Relaxed structures from a DFT study of the reaction Ru(EtCp)2 → C14H17Ru* + H* (dissociative adsorption) on Ru(0001), with a quarter layer of O in hcp hollows (2×2)

They can include metastable forms and reference structures, such as a clean host or a free molecule. Learned potentials proposed many of the starting structures, and made any amorphous part.

A slab (C14H18O4Ru65), relaxed in r2SCAN+rVV10 with the first 32 atoms held:
101
Lattice="10.788 0 0 -5.394 9.3427 0 0 0 27.5" pbc="T T F"
Ru 0 1.557 6
Ru 2.697 1.557 6
Ru 5.394 1.557 6
Ru 8.091 1.557 6
Ru -1.348 3.893 6
Ru 1.349 3.893 6
Ru 4.046 3.893 6
Ru 6.743 3.893 6
Ru -2.697 6.229 6
Ru 0 6.229 6
Ru 2.697 6.229 6
Ru 5.394 6.229 6
Ru -4.045 8.564 6
Ru -1.348 8.564 6
Ru 1.349 8.564 6
Ru 4.046 8.564 6
Ru 1.349 0.779 8.126
Ru 4.045 0.779 8.126
Ru 6.743 0.779 8.126
Ru 9.44 0.779 8.126
Ru 0 3.114 8.126
Ru 2.697 3.114 8.126
Ru 5.394 3.114 8.126
Ru 8.091 3.114 8.126
Ru -1.348 5.45 8.126
Ru 1.349 5.45 8.126
Ru 4.046 5.45 8.126
Ru 6.743 5.45 8.126
Ru -2.697 7.786 8.126
Ru 0 7.786 8.126
Ru 2.697 7.786 8.126
Ru 5.394 7.786 8.126
Ru -0.006 1.56 10.217
Ru 5.39 1.56 10.218
Ru -2.702 6.23 10.216
Ru 2.692 6.23 10.222
Ru 2.694 1.531 10.279
Ru 8.088 1.529 10.275
Ru -1.328 3.912 10.276
Ru 1.326 3.909 10.281
Ru 4.061 3.908 10.28
Ru 6.718 3.91 10.274
Ru -0.004 6.201 10.279
Ru 5.39 6.202 10.279
Ru -4.024 8.578 10.274
Ru -1.375 8.579 10.275
Ru 1.371 8.582 10.274
Ru 4.019 8.581 10.275
Ru 2.691 3.115 12.322
Ru 8.088 3.116 12.273
Ru -0.003 7.788 12.274
Ru 5.392 7.788 12.276
Ru 1.415 0.72 12.356
Ru 3.97 0.716 12.361
Ru 6.819 0.735 12.372
Ru 9.357 0.736 12.372
Ru -0.017 3.207 12.358
Ru 5.406 3.201 12.354
Ru -1.276 5.407 12.375
Ru 1.256 5.417 12.37
Ru 4.129 5.419 12.369
Ru 6.66 5.405 12.373
Ru -2.7 7.874 12.37
Ru 2.694 7.887 12.369
O 5.385 1.547 13.506
O -0.001 1.563 13.506
O -2.704 6.233 13.516
O 2.69 6.246 13.489
H 2.667 2.176 14.286
C 2.699 3.184 14.741
H 4.913 3.55 14.959
C 3.904 3.817 15.232
H 0.548 3.52 15.311
H -4.202 7.985 15.263
C 1.586 3.792 15.432
H 0.945 0.383 15.469
H -2.005 9.047 15.638
H 6.321 5.293 15.784
C -4.124 8.812 15.974
C 3.531 4.855 16.132
H 4.377 6.778 16.137
C 2.106 4.823 16.26
C -2.696 8.942 16.483
C 4.453 5.861 16.738
C 5.906 5.408 16.789
H -4.822 8.613 16.791
Ru 2.912 2.867 16.887
H 1.523 5.489 16.878
H -2.403 8.015 16.992
H 5.996 4.449 17.305
H 6.523 6.139 17.312
C 2.904 0.742 17.429
H 5.121 1.039 17.355
H 4.094 6.12 17.739
C 4.167 1.332 17.768
H 0.84 1.232 18.146
C 1.9 1.427 18.185
C 3.942 2.366 18.728
C 2.536 2.43 18.98
H 4.697 2.99 19.182
H 2.042 3.111 19.656

A slab (C14H18O4Ru65), relaxed in r2SCAN+rVV10 with the first 32 atoms held:
101
Lattice="10.788 0 0 -5.394 9.3427 0 0 0 27.5" pbc="T T F"
Ru 0 1.557 6
Ru 2.697 1.557 6
Ru 5.394 1.557 6
Ru 8.091 1.557 6
Ru -1.348 3.893 6
Ru 1.349 3.893 6
Ru 4.046 3.893 6
Ru 6.743 3.893 6
Ru -2.697 6.229 6
Ru 0 6.229 6
Ru 2.697 6.229 6
Ru 5.394 6.229 6
Ru -4.045 8.564 6
Ru -1.348 8.564 6
Ru 1.349 8.564 6
Ru 4.046 8.564 6
Ru 1.349 0.779 8.126
Ru 4.045 0.779 8.126
Ru 6.743 0.779 8.126
Ru 9.44 0.779 8.126
Ru 0 3.114 8.126
Ru 2.697 3.114 8.126
Ru 5.394 3.114 8.126
Ru 8.091 3.114 8.126
Ru -1.348 5.45 8.126
Ru 1.349 5.45 8.126
Ru 4.046 5.45 8.126
Ru 6.743 5.45 8.126
Ru -2.697 7.786 8.126
Ru 0 7.786 8.126
Ru 2.697 7.786 8.126
Ru 5.394 7.786 8.126
Ru -0.005 1.56 10.219
Ru 5.388 1.561 10.216
Ru -2.703 6.232 10.221
Ru 2.693 6.231 10.217
Ru 2.694 1.53 10.276
Ru 8.086 1.53 10.277
Ru -1.325 3.909 10.275
Ru 1.322 3.908 10.274
Ru 4.068 3.906 10.273
Ru 6.717 3.908 10.279
Ru -0.001 6.201 10.274
Ru 5.392 6.207 10.278
Ru -4.028 8.578 10.283
Ru -1.375 8.58 10.279
Ru 1.369 8.581 10.276
Ru 4.019 8.58 10.281
Ru 2.693 3.116 12.272
Ru 8.089 3.115 12.276
Ru -0.002 7.787 12.273
Ru 5.39 7.785 12.328
Ru 1.425 0.749 12.362
Ru 3.962 0.738 12.372
Ru 6.812 0.736 12.37
Ru 9.349 0.748 12.364
Ru -0.003 3.209 12.372
Ru 5.389 3.209 12.37
Ru -1.263 5.405 12.363
Ru 1.269 5.406 12.374
Ru 4.106 5.396 12.353
Ru 6.667 5.394 12.366
Ru -2.687 7.888 12.367
Ru 2.675 7.881 12.364
O -0.014 1.563 13.511
O 5.386 1.563 13.511
O -2.681 6.236 13.476
O 2.696 6.237 13.513
H 4.579 7.997 14.272
C 5.511 7.637 14.758
H 5.119 5.43 15.04
H 8.233 4.188 15.226
H 1.132 0.232 15.286
H 7.11 1.506 15.346
C 5.685 6.311 15.311
C -4.354 8.511 15.445
H 2.04 8.393 15.537
H 8.832 1.175 15.588
H -1.5 5.398 15.945
C 7.843 1.111 16.052
C -2.228 4.618 16.178
C 6.753 6.354 16.255
C -3.585 7.71 16.332
C 2.109 9.021 16.434
H -1.727 3.834 16.747
H 7.839 1.761 16.93
Ru 5.075 7.624 16.897
H 1.111 8.995 16.89
C 7.371 5.189 16.957
H -2.787 8.064 16.968
H 6.617 4.411 17.105
H 2.554 6.232 17.282
C 3.079 8.404 17.394
C 3.162 7.01 17.719
H -3.087 5.507 17.951
H 9.659 0.799 18.158
C 4.062 9.083 18.181
C 4.182 6.834 18.705
C 4.745 8.118 18.984
H 4.48 5.898 19.152
H 5.541 8.325 19.684

A slab (C14H18O4Ru65), relaxed in r2SCAN+rVV10 with the first 32 atoms held:
101
Lattice="10.788 0 0 -5.394 9.3427 0 0 0 27.5" pbc="T T F"
Ru 0 1.557 6
Ru 2.697 1.557 6
Ru 5.394 1.557 6
Ru 8.091 1.557 6
Ru -1.348 3.893 6
Ru 1.349 3.893 6
Ru 4.046 3.893 6
Ru 6.743 3.893 6
Ru -2.697 6.229 6
Ru 0 6.229 6
Ru 2.697 6.229 6
Ru 5.394 6.229 6
Ru -4.045 8.564 6
Ru -1.348 8.564 6
Ru 1.349 8.564 6
Ru 4.046 8.564 6
Ru 1.349 0.779 8.126
Ru 4.045 0.779 8.126
Ru 6.743 0.779 8.126
Ru 9.44 0.779 8.126
Ru 0 3.114 8.126
Ru 2.697 3.114 8.126
Ru 5.394 3.114 8.126
Ru 8.091 3.114 8.126
Ru -1.348 5.45 8.126
Ru 1.349 5.45 8.126
Ru 4.046 5.45 8.126
Ru 6.743 5.45 8.126
Ru -2.697 7.786 8.126
Ru 0 7.786 8.126
Ru 2.697 7.786 8.126
Ru 5.394 7.786 8.126
Ru -0.006 1.559 10.219
Ru 5.39 1.56 10.217
Ru -2.702 6.232 10.218
Ru 2.694 6.232 10.221
Ru 2.694 1.53 10.275
Ru 8.086 1.53 10.274
Ru -1.325 3.909 10.273
Ru 1.323 3.909 10.274
Ru 4.068 3.91 10.279
Ru 6.716 3.905 10.274
Ru -0.002 6.202 10.274
Ru 5.388 6.207 10.282
Ru -4.027 8.58 10.283
Ru -1.376 8.58 10.275
Ru 1.37 8.58 10.279
Ru 4.021 8.575 10.283
Ru 2.694 3.115 12.272
Ru 8.09 3.115 12.27
Ru -0.007 7.788 12.282
Ru 5.383 7.784 12.335
Ru 1.435 0.748 12.361
Ru 3.966 0.742 12.369
Ru 6.815 0.737 12.367
Ru 9.356 0.747 12.362
Ru -0.001 3.211 12.368
Ru 5.392 3.206 12.372
Ru -1.267 5.401 12.363
Ru 1.267 5.404 12.369
Ru 4.116 5.394 12.372
Ru 6.672 5.395 12.354
Ru -2.689 7.881 12.358
Ru 2.682 7.879 12.366
O 0.013 1.565 13.501
O 5.391 1.558 13.516
O -2.681 6.238 13.492
O 2.686 6.232 13.498
H 5.986 8.253 14.305
H 8.29 0.086 14.881
H 6.432 5.636 14.945
C 5.318 7.602 14.909
H -0.11 8.318 14.931
H 3.064 0.017 15.24
C 5.653 6.265 15.344
H -1.287 7.049 15.324
H 9.743 0.859 15.465
C 9.004 0.098 15.723
C -0.781 7.935 15.714
C 4.28 8.108 15.785
C -1.775 9.013 16.122
C 4.792 5.929 16.422
H 4.166 0.55 16.482
H -0.151 7.63 16.553
C 3.961 7.053 16.693
H 7.828 1.488 16.877
H 4.782 4.987 16.949
C 8.256 0.491 16.988
Ru 6.062 7.644 16.955
C -2.741 8.593 17.191
H 2.041 9.146 17.2
H 1.393 1.085 17.452
H 3.217 7.107 17.473
H -2.124 6.504 17.694
C 1.628 0.077 17.763
H 8.925 0.498 17.852
C -2.764 7.349 17.895
C -4.394 8.697 18.824
C -3.78 7.409 18.897
H -5.191 9.057 19.456
H 6.755 6.622 19.592

A slab (C14H18O4Ru65), relaxed in r2SCAN+rVV10 with the first 32 atoms held:
101
Lattice="10.788 0 0 -5.394 9.3427 0 0 0 27.5" pbc="T T F"
Ru 0 1.557 6
Ru 2.697 1.557 6
Ru 5.394 1.557 6
Ru 8.091 1.557 6
Ru -1.348 3.893 6
Ru 1.348 3.893 6
Ru 4.045 3.893 6
Ru 6.743 3.893 6
Ru -2.697 6.228 6
Ru 0 6.228 6
Ru 2.697 6.228 6
Ru 5.394 6.228 6
Ru -4.045 8.564 6
Ru -1.348 8.564 6
Ru 1.348 8.564 6
Ru 4.045 8.564 6
Ru 1.348 0.779 8.126
Ru 4.045 0.779 8.126
Ru 6.743 0.779 8.126
Ru 9.44 0.779 8.126
Ru 0 3.114 8.126
Ru 2.697 3.114 8.126
Ru 5.394 3.114 8.126
Ru 8.091 3.114 8.126
Ru -1.348 5.45 8.126
Ru 1.348 5.45 8.126
Ru 4.045 5.45 8.126
Ru 6.743 5.45 8.126
Ru -2.697 7.786 8.126
Ru 0 7.786 8.126
Ru 2.697 7.786 8.126
Ru 5.394 7.786 8.126
Ru -0.005 1.56 10.217
Ru 5.388 1.561 10.222
Ru -2.703 6.232 10.216
Ru 2.693 6.232 10.217
Ru 2.697 1.534 10.278
Ru 8.088 1.529 10.276
Ru -1.329 3.911 10.275
Ru 1.321 3.91 10.277
Ru 4.065 3.905 10.28
Ru 6.716 3.907 10.282
Ru -0.005 6.203 10.276
Ru 5.393 6.201 10.276
Ru -4.023 8.578 10.274
Ru -1.375 8.58 10.279
Ru 1.372 8.581 10.276
Ru 4.018 8.58 10.275
Ru 2.691 3.116 12.321
Ru 8.091 3.117 12.279
Ru -0.002 7.787 12.276
Ru 5.39 7.787 12.272
Ru 1.415 0.723 12.353
Ru 3.968 0.722 12.368
Ru 6.823 0.731 12.369
Ru 9.356 0.732 12.37
Ru -0.02 3.208 12.355
Ru 5.404 3.209 12.371
Ru -1.276 5.412 12.37
Ru 1.257 5.423 12.362
Ru 4.124 5.421 12.357
Ru 6.659 5.408 12.374
Ru -2.703 7.877 12.372
Ru 2.695 7.878 12.374
O -0.006 1.563 13.501
O 5.399 1.552 13.492
O -2.7 6.23 13.515
O 2.687 6.228 13.511
H 1.93 3.577 14.209
C 2.768 3.038 14.711
H 1.857 1.016 15.124
H 8.457 3.764 15.11
H 4.205 4.718 15.155
H -0.239 5.05 15.328
H -1.118 8.428 15.338
C 2.614 1.751 15.353
H -1.013 2.626 15.432
C 3.861 3.718 15.372
C -1.591 3.45 15.855
H 0.348 9.222 15.915
C -0.695 4.622 16.231
C -0.578 8.741 16.238
C 3.65 1.605 16.318
C 4.407 2.819 16.327
H 8.648 3.075 16.723
H -1.308 5.428 16.654
Ru 2.325 3.313 16.827
H -0.326 7.845 16.81
H 5.259 3.016 16.962
C 3.96 0.356 17.076
C 0.38 4.285 17.22
H 1.667 6.118 17.175
H -2.366 9.205 17.362
C 1.462 5.148 17.604
H -0.166 2.242 17.946
H 4.483 0.612 18.002
C 0.488 3.098 18.008
C 2.215 4.503 18.632
C 1.617 3.226 18.876
H 3.087 4.902 19.127
H 1.954 2.492 19.592

A slab (C14H18O4Ru65), relaxed in r2SCAN+rVV10 with the first 32 atoms held:
101
Lattice="10.788 0 0 -5.394 9.3427 0 0 0 27.5" pbc="T T F"
Ru 0 1.557 6
Ru 2.697 1.557 6
Ru 5.394 1.557 6
Ru 8.091 1.557 6
Ru -1.348 3.893 6
Ru 1.349 3.893 6
Ru 4.046 3.893 6
Ru 6.743 3.893 6
Ru -2.697 6.229 6
Ru 0 6.229 6
Ru 2.697 6.229 6
Ru 5.394 6.229 6
Ru -4.045 8.564 6
Ru -1.348 8.564 6
Ru 1.349 8.564 6
Ru 4.046 8.564 6
Ru 1.349 0.779 8.126
Ru 4.045 0.779 8.126
Ru 6.743 0.779 8.126
Ru 9.44 0.779 8.126
Ru 0 3.114 8.126
Ru 2.697 3.114 8.126
Ru 5.394 3.114 8.126
Ru 8.091 3.114 8.126
Ru -1.348 5.45 8.126
Ru 1.349 5.45 8.126
Ru 4.046 5.45 8.126
Ru 6.743 5.45 8.126
Ru -2.697 7.786 8.126
Ru 0 7.786 8.126
Ru 2.697 7.786 8.126
Ru 5.394 7.786 8.126
Ru -0.003 1.558 10.219
Ru 5.391 1.56 10.217
Ru -2.702 6.235 10.218
Ru 2.693 6.233 10.215
Ru 2.695 1.534 10.274
Ru 8.091 1.535 10.28
Ru -1.328 3.911 10.269
Ru 1.323 3.909 10.267
Ru 4.062 3.909 10.267
Ru 6.72 3.911 10.266
Ru -0.004 6.206 10.271
Ru 5.397 6.202 10.27
Ru -4.034 8.572 10.277
Ru -1.374 8.583 10.279
Ru 1.365 8.586 10.275
Ru 4.036 8.571 10.284
Ru 2.699 3.121 12.268
Ru 8.08 3.127 12.27
Ru -0.001 7.789 12.296
Ru 2.678 7.876 12.349
Ru 1.432 0.748 12.359
Ru 3.958 0.744 12.363
Ru 6.823 0.747 12.357
Ru 9.35 0.744 12.376
Ru 0 3.224 12.353
Ru 5.388 3.196 12.36
Ru -1.272 5.402 12.357
Ru 1.265 5.4 12.351
Ru 4.09 5.381 12.387
Ru 6.699 5.388 12.391
Ru 5.357 7.833 12.394
Ru -2.698 7.872 12.362
H 5.421 6.3 13.35
O 0.019 1.614 13.479
O 5.39 1.556 13.505
O -2.646 6.225 13.516
O 2.642 6.226 13.501
H 0.19 7.317 14.356
C 4.912 8.259 14.488
H 4.329 9.184 14.606
H -3.871 9.023 14.748
H 4.282 7.455 14.879
H -1.822 8.521 15.031
H 0.656 8.946 14.999
C 0.226 7.979 15.259
C -4.586 8.395 15.299
H -4.107 7.418 15.412
C -1.18 8.123 15.825
H 0.917 7.462 15.931
H 4.107 1.714 16.032
H 0.499 1.858 16.062
H -1.585 7.141 16.085
C -4.795 9.04 16.63
C 0.481 1.111 16.843
C 4.083 1.127 16.94
C -1.255 9.039 16.999
Ru 2.257 0.371 17.861
C 5.913 8.406 17.912
H 5.969 7.342 18.089
C 0.335 1.343 18.244
C 3.997 1.629 18.274
C -1.301 8.666 18.383
H 3.941 2.669 18.558
H 0.224 2.305 18.719
H -1.274 7.655 18.759
C 0.359 0.077 18.906
C 4.006 0.514 19.167
H -5.127 9.259 19.969
H 3.956 0.562 20.244

A slab (C14H18O4Ru65), relaxed in r2SCAN+rVV10 with the first 32 atoms held:
101
Lattice="10.788 0 0 -5.394 9.3427 0 0 0 27.5" pbc="T T F"
Ru 0 1.557 6
Ru 2.697 1.557 6
Ru 5.394 1.557 6
Ru 8.091 1.557 6
Ru -1.348 3.893 6
Ru 1.349 3.893 6
Ru 4.046 3.893 6
Ru 6.743 3.893 6
Ru -2.697 6.229 6
Ru 0 6.229 6
Ru 2.697 6.229 6
Ru 5.394 6.229 6
Ru -4.045 8.564 6
Ru -1.348 8.564 6
Ru 1.349 8.564 6
Ru 4.046 8.564 6
Ru 1.349 0.779 8.126
Ru 4.045 0.779 8.126
Ru 6.743 0.779 8.126
Ru 9.44 0.779 8.126
Ru 0 3.114 8.126
Ru 2.697 3.114 8.126
Ru 5.394 3.114 8.126
Ru 8.091 3.114 8.126
Ru -1.348 5.45 8.126
Ru 1.349 5.45 8.126
Ru 4.046 5.45 8.126
Ru 6.743 5.45 8.126
Ru -2.697 7.786 8.126
Ru 0 7.786 8.126
Ru 2.697 7.786 8.126
Ru 5.394 7.786 8.126
Ru -0.007 1.56 10.218
Ru 5.391 1.562 10.217
Ru -2.702 6.232 10.218
Ru 2.694 6.235 10.218
Ru 2.693 1.535 10.275
Ru 8.085 1.536 10.28
Ru -1.332 3.911 10.269
Ru 1.325 3.908 10.263
Ru 4.064 3.911 10.27
Ru 6.721 3.909 10.278
Ru -0.006 6.208 10.264
Ru 5.389 6.2 10.275
Ru -4.04 8.569 10.28
Ru -1.372 8.582 10.274
Ru 1.368 8.587 10.271
Ru 4.032 8.57 10.279
Ru 2.701 3.125 12.268
Ru 8.085 3.127 12.309
Ru 0.007 3.226 12.34
Ru 0 7.789 12.267
Ru 1.436 0.746 12.36
Ru 3.959 0.734 12.363
Ru 6.813 0.728 12.358
Ru 9.357 0.737 12.355
Ru 5.386 3.196 12.359
Ru -1.269 5.421 12.353
Ru 1.262 5.41 12.35
Ru 4.079 5.385 12.394
Ru 6.689 5.391 12.39
Ru 5.403 7.836 12.402
Ru -2.684 7.877 12.362
Ru 2.677 7.868 12.358
H 5.354 6.3 13.345
O 5.383 1.548 13.496
O -0.007 1.608 13.469
O -2.662 6.233 13.511
O 2.633 6.222 13.521
H 8.682 2.538 14.279
C 5.597 8.256 14.545
H 3.622 9.156 14.576
H -4.529 9.12 14.654
H 0.151 3.87 15.017
H 6.111 7.412 15.012
H -0.615 5.439 15.14
C 8.309 3.005 15.203
C 4.264 8.535 15.23
H 3.702 7.603 15.352
H 6.338 1.982 15.51
C -0.4 4.521 15.708
C 7.119 2.617 15.897
C -1.693 3.861 16.054
H 0.856 1.077 16.486
H 1.423 5.308 16.547
C 4.345 9.238 16.559
C 0.488 4.864 16.895
C -0.03 0.788 17.03
Ru 8.878 1.897 16.972
C 7.155 3.24 17.177
C 8.359 4 17.273
H 0.724 3.968 17.473
H 2.464 8.536 17.537
H 0.007 5.581 17.563
C 3.36 9.137 17.592
H 6.401 3.151 17.944
H -2.12 4.579 18.13
C -0.378 1.208 18.351
C 9.167 0.596 18.697
H 0.204 1.862 18.982
H 8.641 0.708 19.633

A slab (C14H18O4Ru65), relaxed in r2SCAN+rVV10 with the first 32 atoms held:
101
Lattice="10.788 0 0 -5.394 9.3427 0 0 0 27.5" pbc="T T F"
Ru 0 1.557 6
Ru 2.697 1.557 6
Ru 5.394 1.557 6
Ru 8.091 1.557 6
Ru -1.348 3.893 6
Ru 1.349 3.893 6
Ru 4.046 3.893 6
Ru 6.743 3.893 6
Ru -2.697 6.229 6
Ru 0 6.229 6
Ru 2.697 6.229 6
Ru 5.394 6.229 6
Ru -4.045 8.564 6
Ru -1.348 8.564 6
Ru 1.349 8.564 6
Ru 4.046 8.564 6
Ru 1.349 0.779 8.126
Ru 4.045 0.779 8.126
Ru 6.743 0.779 8.126
Ru 9.44 0.779 8.126
Ru 0 3.114 8.126
Ru 2.697 3.114 8.126
Ru 5.394 3.114 8.126
Ru 8.091 3.114 8.126
Ru -1.348 5.45 8.126
Ru 1.349 5.45 8.126
Ru 4.046 5.45 8.126
Ru 6.743 5.45 8.126
Ru -2.697 7.786 8.126
Ru 0 7.786 8.126
Ru 2.697 7.786 8.126
Ru 5.394 7.786 8.126
Ru -0.003 1.559 10.216
Ru 5.389 1.56 10.217
Ru -2.701 6.235 10.219
Ru 2.692 6.233 10.216
Ru 2.694 1.534 10.271
Ru 8.089 1.532 10.278
Ru -1.326 3.908 10.266
Ru 1.323 3.911 10.267
Ru 4.063 3.911 10.267
Ru 6.72 3.907 10.264
Ru -0.001 6.21 10.272
Ru 5.392 6.203 10.271
Ru -4.039 8.57 10.279
Ru -1.374 8.582 10.282
Ru 1.364 8.583 10.285
Ru 4.033 8.57 10.286
Ru 2.699 3.124 12.266
Ru 8.082 3.124 12.267
Ru -1.262 5.399 12.35
Ru -0.01 7.793 12.292
Ru 3.954 0.746 12.361
Ru 6.822 0.74 12.368
Ru 9.349 0.748 12.367
Ru 1.426 0.755 12.354
Ru 0.001 3.221 12.353
Ru 5.388 3.197 12.356
Ru 1.267 5.411 12.361
Ru 4.083 5.385 12.388
Ru 6.698 5.378 12.38
Ru 5.377 7.831 12.397
Ru -2.697 7.879 12.37
Ru 2.681 7.881 12.368
H 5.408 6.289 13.333
O 0.006 1.605 13.485
O 5.389 1.558 13.497
O -2.644 6.201 13.488
O 2.647 6.236 13.517
C 5.239 8.164 14.549
H -3.399 8.455 14.652
H 4.851 9.171 14.711
H -0.857 7.93 14.762
H 4.502 7.463 14.954
H -0.456 5.509 15.177
H 0.793 7.657 15.321
C -4.204 8.015 15.269
H -3.94 6.962 15.391
C -0.26 7.615 15.64
H 4.858 1.221 15.652
H 1.171 1.522 15.953
C -0.616 6.186 16.02
H -1.663 6.112 16.32
C 4.849 0.691 16.593
C -4.175 8.718 16.584
C -0.461 8.612 16.739
C 1.209 0.798 16.755
H 0.007 5.835 16.844
Ru 3.046 0.007 17.63
C 4.791 1.278 17.893
C -4.143 8.129 17.888
H 4.728 2.333 18.109
H 6.656 7.069 18.095
C -0.486 8.329 18.145
C 1.225 1.081 18.153
H 1.216 2.062 18.603
H -0.437 7.349 18.592
C 4.829 0.223 18.854
C -4.143 9.179 18.855
H 4.803 0.338 19.927
H -4.13 9.056 19.927

A slab (C14H18O4Ru65), relaxed in r2SCAN+rVV10 with the first 32 atoms held:
101
Lattice="10.788 0 0 -5.394 9.3427 0 0 0 27.5" pbc="T T F"
Ru 0 1.557 6
Ru 2.697 1.557 6
Ru 5.394 1.557 6
Ru 8.091 1.557 6
Ru -1.348 3.893 6
Ru 1.348 3.893 6
Ru 4.045 3.893 6
Ru 6.743 3.893 6
Ru -2.697 6.228 6
Ru 0 6.228 6
Ru 2.697 6.228 6
Ru 5.394 6.228 6
Ru -4.045 8.564 6
Ru -1.348 8.564 6
Ru 1.348 8.564 6
Ru 4.045 8.564 6
Ru 1.348 0.779 8.126
Ru 4.045 0.779 8.126
Ru 6.743 0.779 8.126
Ru 9.44 0.779 8.126
Ru 0 3.114 8.126
Ru 2.697 3.114 8.126
Ru 5.394 3.114 8.126
Ru 8.091 3.114 8.126
Ru -1.348 5.45 8.126
Ru 1.348 5.45 8.126
Ru 4.045 5.45 8.126
Ru 6.743 5.45 8.126
Ru -2.697 7.786 8.126
Ru 0 7.786 8.126
Ru 2.697 7.786 8.126
Ru 5.394 7.786 8.126
Ru 0.002 1.554 10.223
Ru 5.387 1.566 10.215
Ru -2.705 6.232 10.235
Ru 2.692 6.23 10.212
Ru 2.706 1.541 10.274
Ru 8.093 1.532 10.266
Ru -1.327 3.908 10.264
Ru 1.326 3.909 10.273
Ru 4.057 3.902 10.271
Ru 6.716 3.91 10.269
Ru -0.001 6.202 10.269
Ru 5.388 6.197 10.259
Ru -4.026 8.569 10.275
Ru -1.378 8.598 10.284
Ru 1.363 8.583 10.265
Ru 4.012 8.585 10.261
Ru 2.703 3.106 12.333
Ru 8.091 3.116 12.268
Ru -0.014 3.211 12.35
Ru 4.121 5.422 12.346
Ru 0.003 7.781 12.262
Ru 5.348 7.766 12.283
Ru 6.815 0.735 12.354
Ru 9.347 0.733 12.369
Ru 1.368 0.76 12.364
Ru 5.398 3.205 12.353
Ru -1.268 5.396 12.352
Ru 1.256 5.414 12.356
Ru 6.643 5.387 12.364
Ru -2.686 7.84 12.424
Ru 2.692 7.888 12.354
Ru 3.966 0.705 12.463
H -4.257 8.503 13.37
O -0.05 1.619 13.521
O 5.465 1.613 13.505
O -2.697 6.108 13.515
O 2.664 6.254 13.489
H 2.034 3.346 14.262
C -1.767 9.117 14.41
H -2.144 8.077 14.485
C 2.989 3.179 14.818
H -0.736 9.061 14.783
H 1.719 0.65 14.988
H 8.415 3.705 15.102
H 3.759 5.283 15.081
H -0.188 4.843 15.249
C 2.749 0.607 15.356
C 3.78 4.25 15.383
H -1.129 2.504 15.467
C 3.267 1.982 15.58
C -1.649 3.38 15.859
C -0.68 4.511 16.173
H 2.709 0.095 16.326
C 4.577 3.702 16.423
C 4.263 2.319 16.544
H -1.242 5.383 16.529
H 8.575 3.08 16.746
Ru 2.444 3.495 16.907
H 5.29 4.248 17.021
H 4.701 1.625 17.246
C 0.353 4.174 17.209
H 1.364 6.143 17.515
H 0.019 2.004 17.645
C 1.268 5.105 17.796
C 0.558 2.914 17.859
C 1.577 3.073 18.849
C 2.016 4.434 18.811
H 2.774 4.875 19.44
H 1.943 2.306 19.514
